Relaxed structures: Fm-3m SrO(100) on F-43m BeSe(100)

2 cells of SrO(100) on 2 of BeSe(100), with [010] along [001]; the film is strained by +0.1% and +0.1% in the plane and +0.2% along its normal. The learned potential PET-MAD placed the film on the substrate, for up to three pairs of terminations. DFT then relaxed up to 6 Å on each side of the interface, with the rest of the substrate held and the rest of the film rigid, and the same atoms of each slab alone.

The interface (14 Be, 14 O, 14 Se and 14 Sr atoms), relaxed in r2SCAN+rVV10:
56
Lattice="3.6455 3.6455 0 -3.6455 3.6455 0 0 0 48" pbc="T T F"
Be -1.81 5.47 7.11
Se -1.821 3.479 7.185
Se 1.823 3.814 7.185
Be -3.644 3.646 8.521
Be 0.001 3.641 8.524
Se 0.007 1.82 9.831
Se -0.006 5.467 9.827
Be -1.823 1.823 11.106
Be 1.823 1.823 11.116
Se -1.823 3.646 12.39
Se 1.823 3.646 12.39
Be 0 0 13.679
Be 0 3.646 13.679
Se 0 1.823 14.968
Se 0 5.468 14.968
Be -1.823 1.823 16.257
Be 1.823 1.823 16.257
Se -1.823 3.646 17.546
Se 1.823 3.646 17.546
Be 0 0 18.823
Be 0 3.645 18.828
Se 0.001 1.817 20.11
Se 0.001 5.473 20.11
Be -1.822 1.822 21.385
Be -1.822 5.468 21.385
Se -1.882 3.645 22.702
Se 1.883 3.645 22.703
Be 0 3.645 23.722
O 0 3.645 25.256
Sr 1.821 1.821 25.413
Sr 1.821 5.469 25.411
O -3.643 3.645 25.744
O 1.822 1.822 28.026
O 1.822 5.467 28.026
Sr 0 3.644 28.054
Sr 3.645 3.644 28.07
O 0 3.644 30.619
Sr -1.823 5.467 30.619
Sr 1.822 5.467 30.619
O 0 7.29 30.619
Sr 0 3.644 33.198
O -1.823 5.467 33.198
O 1.822 5.467 33.198
Sr 0 7.29 33.198
O 0 3.644 35.777
Sr -1.823 5.467 35.777
Sr 1.822 5.467 35.777
O 0 7.29 35.777
Sr 0 0 38.356
O 1.821 1.822 38.355
Sr 0 3.646 38.356
O 1.821 5.468 38.355
O -0.002 3.64 40.834
O -0.002 7.285 40.834
Sr 1.822 1.821 40.904
Sr 1.822 5.467 40.904

The strained slab of Fm-3m SrO(100) alone (14 O and 14 Sr atoms), relaxed in r2SCAN+rVV10:
28
Lattice="3.6455 3.6455 0 -3.6455 3.6455 0 0 0 28.8" pbc="T T F"
Sr -1.823 5.464 6.711
Sr 1.823 5.463 6.711
O 0 3.639 6.768
O 0 7.285 6.768
O -1.823 5.464 9.228
O 1.823 5.464 9.228
Sr 0 3.641 9.253
Sr 0 7.286 9.253
O 0.001 3.641 11.821
Sr -1.822 5.464 11.821
Sr 1.823 5.464 11.821
O 0.001 7.287 11.821
Sr 0.001 3.641 14.4
O -1.822 5.464 14.4
O 1.823 5.464 14.4
Sr 0.001 7.287 14.4
O 0.001 3.641 16.979
Sr -1.822 5.464 16.979
Sr 1.823 5.464 16.979
O 0.001 7.287 16.979
Sr 0.001 3.643 19.558
O -1.824 5.465 19.557
O 1.822 5.465 19.557
Sr 0.001 7.288 19.558
O 0 3.637 22.036
O -0.001 7.282 22.036
Sr -1.823 5.464 22.106
Sr 1.823 5.464 22.106

The interface (14 Be, 14 O, 14 Se and 14 Sr atoms), relaxed in r2SCAN+rVV10:
56
Lattice="3.6455 3.6455 0 -3.6455 3.6455 0 0 0 50.4" pbc="T T F"
Se -1.826 3.645 6.868
Be -3.177 3.644 8.416
Be -0.479 3.645 8.418
Se 0.001 1.821 9.573
Se -0.004 5.468 9.574
Be 1.821 1.847 10.874
Be 1.821 5.441 10.87
Se -1.822 3.642 12.141
Se 1.824 3.645 12.164
Be 0 0 13.432
Be 0 3.646 13.432
Se 0 1.823 14.721
Se 0 5.468 14.721
Be -1.823 1.823 16.009
Be 1.823 1.823 16.009
Se -1.823 3.646 17.298
Se 1.823 3.646 17.298
Be 0 0 18.587
Be 0 3.646 18.587
Se -0.003 1.822 19.882
Se -0.003 5.468 19.863
Be -1.804 5.468 21.156
Be 1.796 5.468 21.158
Se -1.829 3.647 22.46
Se 1.815 3.644 22.46
Be -0.008 0.472 23.613
Be -0.008 3.172 23.616
Se -0.025 1.819 25.177
Sr 1.761 1.87 28.1
Sr 1.76 5.515 28.096
O -0.063 3.706 28.185
O 3.583 3.68 28.187
O 1.756 1.87 30.638
O 1.761 5.515 30.637
Sr -0.065 3.693 30.659
Sr 3.581 3.692 30.66
Sr 1.758 1.87 33.228
O -0.065 3.693 33.228
O 3.58 3.693 33.228
Sr 1.758 5.516 33.228
O 1.758 1.87 35.807
Sr -0.065 3.693 35.807
Sr 3.58 3.693 35.807
O 1.758 5.516 35.807
Sr 1.758 1.87 38.386
O -0.065 3.693 38.386
O 3.58 3.693 38.386
Sr 1.758 5.516 38.386
O 1.756 1.871 40.964
Sr -0.064 3.695 40.965
Sr 3.581 3.695 40.965
O 1.756 5.517 40.964
O -0.066 3.688 43.443
O 3.579 3.688 43.443
Sr 1.757 1.87 43.513
Sr 1.757 5.516 43.513
